Relaxed structures: F-43m TiPtSn(110) on F-43m ZnTe(110)

1 cell of TiPtSn(110) on 1 of ZnTe(110), with [1-10] along [1-10]; the film is strained by −1.5% and −1.5% in the plane and +1.4% along its normal. The learned potential PET-MAD placed the film on the substrate, for up to three pairs of terminations. DFT then relaxed up to 6 Å on each side of the interface, with the rest of the substrate held and the rest of the film rigid, and the same atoms of each slab alone.

The interface (11 Pt, 11 Sn, 9 Te, 11 Ti and 9 Zn atoms), relaxed in r2SCAN+rVV10:
51
Lattice="4.303 0 0 0 6.0853 0 0 0 56" pbc="T T F"
Te 2.148 4.4 7.018
Zn 4.298 5.62 7.746
Zn 2.15 3.059 9.279
Te 4.3 1.528 9.384
Te 2.152 4.547 11.487
Zn 0.001 6.075 11.531
Te 0 1.521 13.653
Zn 2.151 3.043 13.653
Zn 0 0 15.805
Te 2.151 4.564 15.805
Te 0 1.521 17.956
Zn 2.151 3.043 17.956
Te 2.154 4.563 20.11
Zn 0.003 6.072 20.091
Te 0.006 1.541 22.219
Zn 2.157 3.044 22.27
Zn 0.007 0.197 24.417
Te 2.161 4.574 24.411
Sn 0.014 1.642 26.589
Ti 0.013 4.734 26.653
Pt 2.165 3.235 26.767
Pt 0.014 0.157 28.829
Ti 2.166 1.699 28.82
Sn 2.166 4.733 28.906
Sn 0.015 1.644 31.05
Pt 2.166 3.198 31.068
Ti 0.015 4.718 31.069
Pt 0.015 0.157 33.268
Ti 2.166 1.677 33.268
Sn 2.167 4.693 33.269
Sn 0.015 1.65 35.485
Pt 2.167 3.199 35.484
Ti 0.015 4.72 35.484
Pt 0.015 0.157 37.7
Ti 2.166 1.677 37.7
Sn 2.167 4.693 37.7
Sn 0.015 1.65 39.916
Pt 2.167 3.199 39.915
Ti 0.015 4.72 39.915
Pt 0.015 0.157 42.131
Ti 2.166 1.677 42.131
Sn 2.167 4.693 42.131
Sn 0.015 1.649 44.34
Pt 2.165 3.197 44.334
Ti 0.015 4.719 44.318
Pt 0.014 0.155 46.539
Sn 2.165 4.722 46.503
Ti 2.167 1.671 46.587
Pt 2.167 3.114 48.613
Ti 0.016 4.585 48.62
Sn 0.012 1.446 48.996

The strained slab of F-43m TiPtSn(110) alone (11 Pt, 11 Sn and 11 Ti atoms), relaxed in r2SCAN+rVV10:
33
Lattice="4.303 0 0 0 6.0853 0 0 0 35.84" pbc="T T F"
Sn 0.018 1.426 6.577
Pt 2.17 3.131 7.022
Ti 0.018 4.617 7.017
Ti 2.168 1.698 9.029
Pt 0.017 0.151 9.066
Sn 2.169 4.73 9.118
Sn 0.017 1.664 11.27
Pt 2.168 3.219 11.297
Ti 0.017 4.735 11.294
Pt 0.017 0.178 13.492
Ti 2.168 1.699 13.492
Sn 2.168 4.714 13.492
Sn 0.017 1.671 15.708
Pt 2.169 3.221 15.708
Ti 0.017 4.741 15.708
Pt 0.017 0.178 17.923
Ti 2.168 1.699 17.923
Sn 2.168 4.714 17.924
Sn 0.017 1.671 20.139
Pt 2.169 3.221 20.139
Ti 0.017 4.741 20.139
Pt 0.017 0.178 22.355
Ti 2.168 1.699 22.354
Sn 2.168 4.714 22.355
Ti 0.017 4.74 24.541
Sn 0.017 1.671 24.564
Pt 2.167 3.219 24.558
Sn 2.167 4.743 26.727
Pt 0.016 0.176 26.763
Ti 2.169 1.692 26.81
Pt 2.169 3.136 28.837
Ti 0.018 4.606 28.843
Sn 0.014 1.468 29.22
